Relaxed structures from a DFT study of an O vacancy near the interface of HfO2/SiO2 on Si(001)

They can include metastable forms and reference structures, such as a clean host or a free molecule. Learned potentials proposed many of the starting structures, and made any amorphous part.

A periodic cell (H4Hf33O129Si122), relaxed in r2SCAN:
288
Lattice="10.8885 0 0 0 10.8885 0 1.0762 -0.3654 37.9438" pbc="T T T"
O 2.861 2.725 0.111
O 8.32 8.094 0.184
Si 4.036 3.853 0.289
Si 9.462 9.252 0.291
Si 1.604 1.722 0.402
Si 2.016 7.043 0.375
Si 4.114 9.381 0.419
Si 7.201 6.955 0.496
Si 7.51 1.784 0.589
Si 9.18 3.562 0.604
Si 0.248 8.13 1.549
Si 2.833 0.044 1.609
Si 8.484 0.005 1.731
Si 5.672 2.773 1.658
Si 3.03 5.454 1.723
Si 5.637 8.182 1.743
Si 0.109 2.75 1.84
Si 8.312 5.372 1.795
Si 4.271 1.369 2.98
Si 9.787 6.778 3.001
Si 1.537 9.521 2.996
Si 1.562 4.143 3.07
Si 4.347 6.792 3.132
Si 7.034 9.556 3.056
Si 9.793 1.285 3.194
Si 6.929 4.094 3.16
Si 5.628 0.014 4.387
Si 2.929 2.726 4.381
Si 8.353 2.696 4.438
Si 0.215 5.474 4.443
Si 2.916 8.179 4.386
Si 8.407 8.151 4.376
Si 5.649 5.454 4.538
Si 0.263 10.823 4.494
Si 1.609 1.356 5.794
Si 6.984 1.353 5.78
Si 4.255 4.068 5.806
Si 9.733 4.077 5.778
Si 1.571 6.835 5.782
Si 7.06 6.821 5.811
Si 4.285 9.53 5.767
Si 9.74 9.485 5.798
Si 8.365 -0.012 7.111
Si 0.212 2.712 7.133
Si 5.639 2.713 7.144
Si 2.912 5.461 7.134
Si 5.661 8.176 7.14
Si 2.952 0.001 7.168
Si 8.394 5.433 7.171
Si 0.21 8.147 7.169
Si 9.718 1.346 8.483
Si 4.314 1.361 8.532
Si 1.562 4.101 8.485
Si 7.001 4.064 8.508
Si 4.292 6.796 8.498
Si 9.748 6.793 8.541
Si 1.574 9.513 8.515
Si 7.029 9.539 8.495
Si 11.061 -0.029 9.842
Si 2.948 2.772 9.834
Si 5.693 -0.001 9.874
Si 8.348 2.686 9.867
Si 5.643 5.429 9.865
Si 11.104 5.423 9.885
Si 2.952 8.16 9.878
Si 8.37 8.177 9.866
Si 1.564 1.376 11.091
Si 9.698 4.065 11.202
Si 1.585 6.79 11.236
Si 6.986 6.821 11.2
Si 4.359 9.515 11.221
Si 7.02 1.331 11.296
Si 4.301 4.088 11.274
Si 9.706 9.525 11.27
Si 2.977 0.083 12.414
Si 11.068 2.647 12.471
Si 8.347 5.478 12.533
Si 5.652 2.702 12.648
Si 2.96 5.483 12.638
Si 11.108 8.157 12.579
Si 8.326 -0.065 12.707
Si 5.687 8.146 12.654
Si 1.677 9.586 13.73
Si 1.541 4.013 13.783
Si 9.771 1.306 13.945
Si 7 4.144 13.936
Si 9.725 6.801 13.932
Si 4.278 1.296 13.971
Si 4.257 6.882 14.082
Si 7.009 9.448 14.173
Si 2.608 2.459 15.149
Si 8.678 3.009 15.108
Si 10.917 5.177 15.097
Si 0.531 0.119 15.162
Si 3.293 8.762 15.215
Si 5.848 5.695 15.338
Si 5.115 10.381 15.262
Si 8.227 7.792 15.487
O 1.541 1.315 15.625
O 9.791 4.091 15.661
O 7.037 6.718 15.798
H 0.741 5.825 16.221
O 7.935 2.331 16.385
O 3.002 3.221 16.52
O 11.148 10.116 16.507
H 5.38 -0.086 16.665
O 5.176 5.201 16.741
O 2.502 8.617 16.66
O 8.907 7.995 16.983
Si 1.284 9.312 17.52
Si 7.801 2.65 17.954
Si 2.481 3.305 18.063
O 1.011 4.049 18.098
O 6.413 3.432 18.224
Si 5.253 4.561 18.216
O 9.938 5.833 18.205
Si 9.827 7.439 18.202
O 11.283 8.105 18.154
O 9.181 3.359 18.429
O 7.585 1.229 18.663
O 3.76 4.137 18.709
Si 10.433 4.369 18.733
O 1.828 10.241 18.69
O 2.282 1.903 18.777
Si 3.142 0.428 18.95
O 5.83 5.613 19.335
O 9.146 7.847 19.663
O 6.591 9.905 19.747
Si 7.392 0.399 19.995
O 10.595 4.362 20.339
O 8.955 0.064 20.449
O 3.114 0.467 20.683
Si 6.264 5.248 20.858
O 7.728 4.661 21.144
Hf 5.784 8.724 21.075
Si 9.133 7.976 21.244
O 3.898 8.246 21.152
O 6.765 1.185 21.27
O 5.162 4.202 21.469
O 3.057 5.828 21.582
O 6.176 6.711 21.597
Si 9.604 -0.17 21.87
O 7.738 8.518 21.92
O 10.12 9.128 21.888
Hf 9.567 4.468 21.97
O 2.713 3.241 22.107
Si 3.733 4.48 22.124
O 9.374 6.653 22.135
Si 2.986 7.351 22.127
O 1.483 7.884 22.141
O 11.07 0.366 22.323
Hf 2.896 1.159 22.408
O 5.514 9.938 22.628
O 9.421 2.731 22.906
O 8.659 0.2 23.15
Hf 6.638 0.734 23.177
O 11.236 4.921 23.207
Hf 0.879 9.345 23.319
Hf 7.508 6.895 23.387
O 2.705 10.14 23.404
O 4.604 1.508 23.452
O 1.451 1.897 23.688
O 6.333 5.258 23.733
O 3.554 7.423 23.731
O 3.734 4.687 23.794
O 8.744 5.157 24.008
Hf 10.446 1.546 24.093
Hf 1.777 3.869 24.184
O 5.952 7.805 24.381
Hf 4.494 9.464 24.39
O 6.835 2.229 24.534
Hf 10.444 6.153 24.698
O 11.588 7.893 24.744
O 8.832 7.644 24.783
Hf 4.914 6.061 24.903
O 10.842 10.538 24.869
Hf 7.379 4.037 25.045
O 6.233 10.509 25.063
Hf 4.602 2.2 25.442
O 11.019 3.105 25.36
O 1.373 5.501 25.495
O 3.826 0.196 25.628
O 2.777 2.926 25.813
O 5.466 4.089 25.87
O 3.641 8.639 26.135
O 6.889 6.086 26.216
Hf 2.082 7.275 26.208
O 3.726 6.044 26.531
O 9.805 5.99 26.59
O 8.57 9.839 26.638
Hf 8.356 7.625 26.748
Hf 10.505 10.394 26.868
O 9.952 1.442 26.975
O 7.879 3.603 26.965
Hf 6.68 10.553 27.029
O 1.542 0.712 27.08
O 5.38 1.482 27.147
O 1.282 9.079 27.075
Hf 1.018 2.638 27.164
Hf 3.023 10.267 27.244
O 6.604 8.562 27.459
Hf 6.581 4.96 27.904
O 9.952 7.941 28.023
O 10.423 3.868 28.215
O 1.848 6.81 28.195
O 2.336 3.666 28.324
Hf 8.926 2.44 28.393
O 7.396 0.957 28.471
O 4.937 3.863 28.538
Hf 3.375 5.395 28.503
O 8.043 6.164 28.596
O 4.893 10.098 28.593
Hf 9.976 5.802 28.742
O 5.191 6.389 28.847
O 10.498 10.35 28.96
Hf 5.71 2.121 29.067
Hf 11.56 8.502 29.135
O 2.42 9.72 29.239
Hf 5.756 8.23 29.263
O 0.923 1.849 29.428
O 7.353 3.486 29.407
O 3.915 1.449 29.802
Hf 2.397 2.886 30.237
O 10.967 6.879 30.181
O 9.284 1.901 30.333
O 7.364 8.331 30.31
O 2.892 5.04 30.381
Hf 3.631 10.411 30.52
Hf 10.848 0.488 30.66
O 9.568 4.628 30.752
O 4.626 8.706 30.899
O 11.488 9.334 31.039
O 5.883 2.548 31.229
Hf 7.949 3.243 31.435
O 2.045 0.843 31.547
O 1.089 3.633 31.671
Si 7.659 8.449 31.894
Si 10.607 4.446 31.965
O 3.525 3.334 32.089
O 7.1 4.96 32.066
O 2.432 7.203 32.175
O 9.077 7.814 32.237
Hf 11.054 7.8 32.235
O 7.461 10.002 32.284
O 9.875 0.213 32.398
Si 4.886 2.59 32.518
Hf 2.543 5.166 32.46
O 7.746 1.734 32.692
O 11.266 5.748 32.652
O 6.453 7.617 32.708
O 3.186 9.827 32.652
O 4.328 1.076 32.846
O 4.727 5.937 32.909
Hf 4.057 7.948 32.942
Si 8.375 0.282 32.975
Si 2.795 0.475 32.983
O 9.759 3.551 33.063
Si 6.382 5.961 33.074
O 5.457 3.314 33.859
O 11.166 8.715 33.972
O 1.945 0.802 34.272
O 2.468 5.211 34.416
O 7.168 5.883 34.498
O 8.186 0.04 34.581
Si 9.969 3.414 34.734
O 3.418 7.629 34.784
O 11.506 2.879 35.061
O 8.788 2.474 35.268
O 3.483 2.553 35.307
O 9.602 4.894 35.257
O 9.261 7.448 35.267
Si 1.958 1.96 35.433
Si 5.108 2.813 35.393
Si 2.458 6.458 35.444
Si 10.75 8.128 35.41
Si 8.467 6.053 35.48
Si 7.784 1.23 35.598
O 6.177 1.577 35.556
O 11.836 6.972 35.731
O 5.43 3.828 36.624
O 10.813 9.214 36.636
O 1.875 1.25 36.883
O 2.897 5.894 36.897
O 7.85 5.975 36.976
O 8.14 0.765 37.088
H 5.84 9.582 37.149
H 10.721 3.61 37.206
O 4.102 7.887 37.877

A periodic cell (H4Hf33O129Si122), relaxed in r2SCAN:
288
Lattice="10.8885 0 0 0 10.8885 0 1.0762 -0.3654 37.9438" pbc="T T T"
O 2.843 2.738 0.135
O 8.301 8.125 0.182
Si 9.457 9.268 0.246
Si 4.03 3.854 0.277
Si 1.584 1.737 0.406
Si 1.995 7.046 0.361
Si 4.086 9.394 0.413
Si 7.192 6.974 0.477
Si 7.505 1.8 0.555
Si 9.169 3.584 0.595
Si 0.228 8.143 1.532
Si 2.808 0.056 1.611
Si 5.663 2.776 1.644
Si 8.473 0.02 1.702
Si 3.018 5.464 1.71
Si 5.617 8.195 1.729
Si 0.087 2.766 1.843
Si 8.29 5.389 1.788
Si 4.251 1.383 2.974
Si 9.763 6.8 2.993
Si 1.506 9.534 2.992
Si 7.014 9.578 3.036
Si 1.542 4.164 3.063
Si 4.322 6.81 3.122
Si 9.763 1.301 3.187
Si 6.906 4.108 3.151
Si 5.606 0.029 4.38
Si 2.904 2.743 4.375
Si 8.325 2.711 4.437
Si 0.19 5.493 4.436
Si 2.887 8.193 4.383
Si 8.378 8.171 4.366
Si 5.62 5.47 4.529
Si 0.23 10.84 4.489
Si 1.576 1.378 5.788
Si 6.951 1.37 5.782
Si 4.222 4.089 5.804
Si 9.704 4.098 5.775
Si 7.027 6.843 5.804
Si 1.537 6.853 5.783
Si 4.255 9.549 5.763
Si 9.703 9.506 5.796
Si 8.326 0.003 7.119
Si 5.604 2.735 7.143
Si 11.068 2.733 7.135
Si 2.874 5.477 7.138
Si 5.626 8.195 7.141
Si 2.916 0.023 7.163
Si 8.358 5.455 7.167
Si 11.058 8.166 7.167
Si 4.274 1.389 8.531
Si 9.676 1.371 8.484
Si 1.522 4.122 8.499
Si 6.961 4.092 8.508
Si 4.252 6.818 8.5
Si 9.703 6.817 8.545
Si 1.53 9.537 8.508
Si 6.986 9.555 8.511
Si 11.013 -0.01 9.841
Si 5.645 0.03 9.879
Si 8.307 2.716 9.867
Si 2.913 2.794 9.85
Si 5.602 5.454 9.873
Si 11.054 5.45 9.895
Si 2.903 8.184 9.871
Si 8.32 8.184 9.891
Si 1.516 1.393 11.091
Si 9.641 4.097 11.216
Si 1.535 6.823 11.239
Si 6.933 6.826 11.241
Si 4.3 9.544 11.214
Si 6.972 1.369 11.297
Si 4.268 4.119 11.293
Si 9.658 9.547 11.278
Si 2.911 0.091 12.424
Si 11.025 2.676 12.46
Si 2.914 5.525 12.64
Si 8.28 5.469 12.593
Si 11.052 8.178 12.596
Si 8.271 -0.03 12.703
Si 5.623 2.739 12.678
Si 5.614 8.187 12.656
Si 1.487 4.053 13.768
Si 1.605 9.614 13.768
Si 9.72 1.346 13.927
Si 4.217 1.327 13.953
Si 9.658 6.834 13.953
Si 6.952 4.134 14.055
Si 4.183 6.941 14.097
Si 6.934 9.498 14.166
Si 2.562 2.503 15.125
Si 10.874 5.213 15.091
Si 0.467 0.189 15.164
Si 8.675 2.983 15.208
Si 5.778 5.769 15.35
Si 3.208 8.818 15.275
Si 5.039 10.424 15.264
Si 8.152 7.868 15.479
O 1.491 1.375 15.628
O 9.791 4.101 15.696
O 6.983 6.776 15.805
H 0.767 5.874 16.159
O 8.144 2.191 16.538
O 3.009 3.222 16.513
O 11.07 10.259 16.561
H 5.327 -0.028 16.662
O 5.039 5.378 16.753
O 2.428 8.769 16.755
O 8.802 8.169 16.967
Si 1.161 9.421 17.567
O 6.415 3.518 17.909
O 9.882 5.958 17.942
Si 7.823 2.723 18.033
Si 2.469 3.421 18.026
O 0.994 4.137 18.009
Si 5.254 4.617 18.157
Si 9.686 7.547 18.187
O 11.139 8.251 18.212
O 9.188 3.498 18.507
Si 10.42 4.579 18.614
O 3.769 4.173 18.69
O 2.268 2.023 18.785
O 1.719 10.359 18.761
O 7.443 1.523 19.02
O 5.925 5.548 19.306
O 8.948 7.753 19.643
Si 1.795 0.794 19.715
O 6.868 10.024 19.968
O 9.377 0.334 20.19
Si 7.743 0.501 20.222
O 10.697 4.841 20.175
Si 6.433 5.184 20.806
O 2.871 0.585 20.912
Si 10.65 1.018 20.934
O 7.876 4.517 21.068
Si 9.238 7.978 21.227
Hf 6.097 8.815 21.306
O 5.351 4.143 21.457
O 6.458 6.667 21.493
O 10.434 8.924 21.533
O 7.374 1.055 21.685
O 3.332 5.757 21.658
O 10.231 2.423 21.773
Hf 9.77 4.442 21.809
O 4.235 8.236 21.879
O 9.371 6.57 22.075
O 1.631 7.702 22.117
O 7.925 8.572 22.1
O 2.914 3.142 22.18
Si 3.953 4.363 22.203
O 11.041 0.238 22.328
Si 3.093 7.19 22.354
O 5.437 10.308 22.546
Hf 3.227 1.022 22.805
O 11.344 4.805 23.125
Hf 0.749 9.218 23.094
Hf 7.643 6.636 23.334
O 2.637 9.943 23.29
Hf 6.674 0.837 23.528
O 5.007 1.963 23.558
O 1.647 1.79 23.71
O 6.526 5.01 23.816
Hf 10.493 1.526 23.896
O 3.897 4.601 23.857
O 8.917 4.872 23.939
O 8.489 2.038 23.963
O 3.409 7.208 24.031
O 5.94 7.617 24.037
Hf 4.504 9.193 24.105
Hf 1.897 3.816 24.158
O 11.519 7.823 24.633
Hf 10.488 6.029 24.719
O 10.679 10.611 24.722
O 8.79 7.454 24.785
O 6.295 10.146 24.867
O 3.788 0.344 25.027
Hf 7.57 3.617 25.005
Hf 5.097 5.927 24.98
O 11.062 3.058 25.234
O 1.439 5.476 25.447
O 6.672 1.667 25.531
Hf 4.616 2.205 25.696
O 2.783 2.995 25.876
O 5.649 4.01 25.928
Hf 2.212 7.318 25.992
O 3.771 8.779 26.006
O 6.755 6.273 26.318
O 3.813 6.029 26.498
O 8.658 9.77 26.519
O 9.848 5.993 26.596
Hf 6.878 -0.239 26.746
O 1.513 0.775 26.833
Hf 8.354 7.587 26.777
O 1.334 9.12 26.847
Hf 10.578 10.428 26.771
O 8.051 3.761 26.904
Hf 3.078 10.478 26.883
O 9.98 1.457 27.035
Hf 0.987 2.712 27.134
O 4.752 0.894 27.328
O 6.538 8.825 27.546
Hf 6.562 4.917 27.888
O 10.027 7.941 28.009
O 1.992 6.902 28.051
O 7.316 1.132 28.186
O 10.445 3.913 28.192
O 2.291 3.785 28.298
Hf 8.928 2.498 28.373
O 4.953 3.676 28.451
Hf 3.428 5.467 28.48
O 8.078 6.172 28.54
Hf 10.011 5.854 28.739
O 5.27 6.394 28.838
O 2.827 9.722 28.841
O 10.671 10.331 28.859
Hf 0.887 8.512 28.96
Hf 5.642 1.878 29.197
O 0.965 1.866 29.335
O 7.343 3.467 29.397
Hf 5.798 8.338 29.374
O 5.446 10.497 29.655
O 3.765 1.512 29.879
O 11.119 6.94 30.102
Hf 2.392 2.974 30.185
O 9.323 1.882 30.268
O 2.933 5.119 30.363
O 7.412 8.21 30.352
Hf 3.637 10.369 30.508
Hf 10.939 0.489 30.571
O 9.577 4.667 30.727
O 4.438 8.48 30.879
O 0.976 9.364 30.87
O 5.889 2.5 31.232
Hf 7.968 3.245 31.387
O 1.981 0.863 31.591
O 1.091 3.691 31.645
Si 10.613 4.509 31.948
Si 7.745 8.403 31.922
O 3.54 3.388 32.05
O 7.102 4.926 32.063
Hf 11.201 7.874 32.124
O 2.428 7.218 32.247
O 9.208 7.84 32.176
O 9.918 0.084 32.263
O 7.498 9.949 32.302
Hf 2.55 5.189 32.445
Si 4.864 2.603 32.502
O 7.849 1.705 32.616
O 11.27 5.821 32.609
O 6.536 7.588 32.739
O 3.241 9.843 32.692
Si 8.446 0.243 32.91
O 4.287 1.123 32.879
O 4.752 5.947 32.925
Hf 4.086 7.959 32.947
Si 2.775 0.48 32.983
O 9.788 3.601 33.052
Si 6.402 5.937 33.075
O 5.46 3.322 33.841
O 11.211 8.722 33.918
O 1.942 0.781 34.299
O 2.463 5.201 34.408
O 8.29 0.067 34.535
O 7.201 5.833 34.494
Si 9.999 3.443 34.715
O 3.44 7.617 34.804
O 11.523 2.888 35.058
O 8.803 2.514 35.24
O 9.27 7.465 35.228
O 3.501 2.535 35.32
O 9.652 4.916 35.272
Si 10.767 8.139 35.347
Si 1.968 1.956 35.429
Si 5.127 2.796 35.366
Si 2.46 6.456 35.426
Si 7.828 1.244 35.542
O 6.214 1.569 35.504
Si 8.497 6.06 35.461
O 11.84 6.984 35.712
O 5.444 3.796 36.617
O 10.809 9.217 36.595
O 1.861 1.268 36.894
O 2.874 5.888 36.895
O 8.164 0.788 37.046
O 7.867 5.994 36.958
H 5.81 9.606 37.148
H 10.731 3.64 37.209
O 4.077 7.897 37.878

A periodic cell (H4Hf33O129Si122, charge +2), relaxed in r2SCAN:
288
Lattice="10.8885 0 0 0 10.8885 0 1.0762 -0.3654 37.9438" pbc="T T T"
O 2.882 2.723 0.071
O 8.343 8.1 0.147
Si 4.057 3.849 0.26
Si 9.48 9.26 0.265
Si 1.627 1.719 0.365
Si 2.027 7.042 0.377
Si 4.126 9.375 0.4
Si 7.228 6.957 0.461
Si 7.532 1.786 0.565
Si 9.199 3.561 0.581
Si 0.257 8.133 1.536
Si 2.846 0.041 1.587
Si 5.686 2.766 1.632
Si 8.494 0.002 1.709
Si 3.047 5.443 1.706
Si 5.655 8.172 1.715
Si 0.128 2.74 1.809
Si 8.326 5.37 1.77
Si 4.282 1.364 2.959
Si 1.573 4.133 3.048
Si 9.796 6.776 2.984
Si 1.548 9.522 2.98
Si 7.044 9.549 3.034
Si 6.942 4.09 3.135
Si 4.363 6.786 3.11
Si 9.807 1.281 3.17
Si 5.636 0.005 4.367
Si 2.937 2.717 4.363
Si 8.362 2.689 4.415
Si 0.223 5.465 4.422
Si 8.413 8.143 4.359
Si 2.926 8.171 4.365
Si 5.658 5.444 4.519
Si 0.268 10.818 4.478
Si 1.614 1.35 5.779
Si 6.991 1.345 5.761
Si 4.26 4.06 5.789
Si 9.738 4.069 5.761
Si 1.577 6.825 5.762
Si 7.065 6.812 5.795
Si 4.291 9.521 5.75
Si 9.744 9.478 5.782
Si 8.364 -0.025 7.097
Si 0.213 2.702 7.119
Si 5.641 2.702 7.127
Si 2.913 5.45 7.12
Si 5.662 8.165 7.126
Si 2.954 -0.01 7.152
Si 8.395 5.422 7.155
Si 0.213 8.135 7.152
Si 4.316 1.349 8.517
Si 9.716 1.333 8.469
Si 1.56 4.09 8.474
Si 6.997 4.054 8.494
Si 4.291 6.787 8.486
Si 9.748 6.782 8.526
Si 1.573 9.502 8.501
Si 7.026 9.526 8.487
Si 11.054 -0.046 9.83
Si 8.34 2.67 9.85
Si 2.945 2.755 9.821
Si 5.688 -0.013 9.867
Si 5.638 5.418 9.856
Si 11.097 5.41 9.875
Si 2.948 8.149 9.867
Si 8.366 8.158 9.858
Si 1.556 1.36 11.078
Si 9.681 4.05 11.186
Si 1.577 6.78 11.223
Si 6.982 6.803 11.199
Si 4.351 9.504 11.217
Si 7.017 1.317 11.29
Si 4.295 4.073 11.263
Si 9.698 9.507 11.263
Si 2.959 0.067 12.414
Si 11.05 2.629 12.448
Si 8.33 5.444 12.536
Si 5.648 2.692 12.64
Si 2.945 5.466 12.622
Si 5.681 8.135 12.65
Si 11.093 8.134 12.575
Si 8.321 -0.083 12.706
Si 1.657 9.565 13.739
Si 1.501 4.01 13.759
Si 9.765 1.294 13.94
Si 9.712 6.769 13.927
Si 4.265 1.295 13.96
Si 6.986 4.113 13.962
Si 4.253 6.852 14.065
Si 7.007 9.432 14.184
Si 2.577 2.463 15.103
Si 8.664 2.967 15.13
Si 10.881 5.141 15.112
Si 0.535 0.127 15.159
Si 3.301 8.735 15.181
Si 5.093 10.368 15.241
Si 5.832 5.681 15.343
Si 8.218 7.749 15.478
O 1.558 1.303 15.67
O 9.767 4.056 15.707
O 7.018 6.697 15.83
H 0.697 5.763 16.264
O 7.963 2.239 16.417
O 2.933 3.275 16.488
O 11.171 10.155 16.57
H 5.322 -0.12 16.665
O 2.538 8.62 16.689
O 5.136 5.222 16.763
O 8.94 7.907 16.977
Si 1.257 9.22 17.457
Si 7.753 2.591 17.964
Si 2.465 3.393 18.01
O 6.34 3.359 18.162
O 0.96 3.942 18.248
Si 5.25 4.548 18.211
Si 9.807 7.4 18.238
O 11.281 8.074 18.183
O 9.961 5.803 18.399
O 9.11 3.329 18.479
O 2.412 1.858 18.633
O 7.492 1.199 18.725
O 3.735 4.126 18.716
O 1.869 10.129 18.73
Si 10.36 4.297 18.871
Si 2.368 0.537 19.436
O 5.858 5.529 19.361
O 9.1 7.926 19.643
O 6.372 9.976 19.865
Si 7.277 0.428 20.096
O 8.828 0.055 20.544
O 10.508 4.16 20.477
O 2.827 0.528 20.915
Si 6.261 5.163 20.899
O 7.701 4.517 21.21
Si 9.073 7.981 21.23
Hf 5.757 8.664 21.187
O 6.694 1.265 21.351
O 3.873 8.174 21.422
O 5.102 4.151 21.466
O 6.228 6.645 21.59
O 3.002 5.747 21.719
O 7.699 8.531 21.95
O 10.05 9.146 21.891
Si 9.476 -0.149 21.981
O 9.287 6.604 22.036
Hf 9.502 4.429 22.127
Si 3.713 4.387 22.213
O 1.352 7.758 22.191
O 2.651 3.171 22.256
Si 2.859 7.255 22.285
O 10.898 0.461 22.419
O 5.421 10.034 22.614
Hf 2.859 1.109 22.883
O 8.511 0.164 23.245
Hf 6.549 0.753 23.263
O 11.202 4.902 23.267
Hf 0.73 9.298 23.326
O 2.586 9.951 23.256
O 4.651 1.782 23.438
Hf 7.54 6.862 23.427
O 9.056 2.85 23.452
O 6.412 5.152 23.71
O 1.345 1.892 23.888
O 3.787 4.625 23.866
O 3.373 7.351 23.934
O 8.792 5.269 24.063
O 5.861 7.755 24.21
Hf 1.764 3.914 24.278
Hf 4.4 9.337 24.293
Hf 10.325 1.572 24.436
O 6.749 2.04 24.826
Hf 10.489 6.169 24.827
O 8.849 7.682 24.792
O 11.575 7.907 24.781
Hf 7.512 3.888 24.922
Hf 4.996 5.964 24.931
O 10.757 10.479 24.855
O 3.451 0.378 25.087
O 5.972 10.445 25.101
Hf 4.615 2.227 25.5
O 11.026 3.277 25.474
O 1.47 5.585 25.53
O 2.81 3.012 25.876
O 5.573 4.059 25.901
O 6.881 6.155 26.14
Hf 2.231 7.407 26.141
O 3.751 8.883 26.177
O 3.856 6.15 26.544
O 9.735 1.399 26.629
O 8.392 9.847 26.568
O 9.874 6.066 26.696
O 8.016 3.736 26.846
Hf 8.325 7.667 26.766
Hf 10.371 10.282 26.848
O 1.333 0.842 26.905
O 1.337 9.203 26.933
Hf 6.525 10.457 27.042
Hf 2.93 10.62 26.977
O 4.768 1.071 27.207
Hf 1.058 2.786 27.253
O 6.511 8.502 27.494
Hf 6.589 4.949 27.811
O 10.008 8.272 27.812
O 7.238 1.147 28.108
Hf 8.881 2.406 28.222
O 10.392 3.849 28.201
O 2.041 7.007 28.158
O 2.353 3.834 28.34
O 4.951 3.788 28.425
Hf 3.449 5.524 28.537
O 8.047 6.248 28.524
Hf 9.938 5.754 28.787
O 5.311 6.32 28.88
O 10.597 10.497 28.879
Hf 11.694 8.595 28.997
O 2.641 9.868 28.98
Hf 5.653 2.081 29.087
O 5.418 10.256 29.134
O 0.998 1.942 29.341
O 7.386 3.498 29.292
Hf 5.899 8.185 29.407
O 3.878 1.51 29.822
O 10.986 6.973 29.994
O 9.29 1.895 30.166
Hf 2.451 2.968 30.24
O 2.97 5.116 30.394
O 7.541 8.263 30.356
Hf 3.778 10.378 30.442
Hf 10.936 0.564 30.604
O 9.617 4.662 30.708
O 4.545 8.515 30.858
O 11.663 9.388 30.902
O 5.91 2.573 31.15
Hf 7.992 3.259 31.337
O 2.055 0.892 31.509
O 1.122 3.676 31.652
Si 10.644 4.497 31.948
Si 7.785 8.432 31.946
O 7.124 4.954 31.998
O 3.574 3.379 32.068
O 2.458 7.238 32.218
Hf 11.194 7.892 32.193
O 9.928 0.222 32.295
O 9.217 7.83 32.261
O 7.531 9.987 32.28
Si 4.93 2.613 32.476
Hf 2.591 5.203 32.478
O 7.806 1.741 32.57
O 11.307 5.824 32.563
O 3.271 9.852 32.585
O 6.544 7.608 32.705
O 4.377 1.098 32.763
Si 8.439 0.302 32.916
Si 2.841 0.496 32.911
O 4.776 5.96 32.906
O 9.794 3.595 33.022
Si 6.436 5.947 33.047
Hf 4.105 7.97 32.967
O 5.519 3.321 33.812
O 11.234 8.763 33.937
O 2.011 0.799 34.22
O 2.482 5.228 34.415
O 7.249 5.843 34.448
O 8.277 0.098 34.522
Si 10.023 3.439 34.704
O 3.457 7.631 34.792
O 11.552 2.874 35
O 8.813 2.526 35.216
O 3.532 2.557 35.247
O 9.695 4.928 35.222
O 9.299 7.478 35.211
Si 2.009 1.955 35.385
Si 5.156 2.816 35.354
Si 8.534 6.065 35.444
Si 10.781 8.165 35.375
O 6.228 1.581 35.498
Si 2.478 6.473 35.452
Si 7.839 1.261 35.559
O 11.861 7.007 35.694
O 5.466 3.822 36.593
O 10.832 9.238 36.608
O 1.915 1.252 36.834
O 2.892 5.891 36.899
O 7.902 5.981 36.93
O 8.194 0.788 37.041
H 5.848 9.576 37.127
H 10.733 3.597 37.175
O 4.112 7.879 37.863
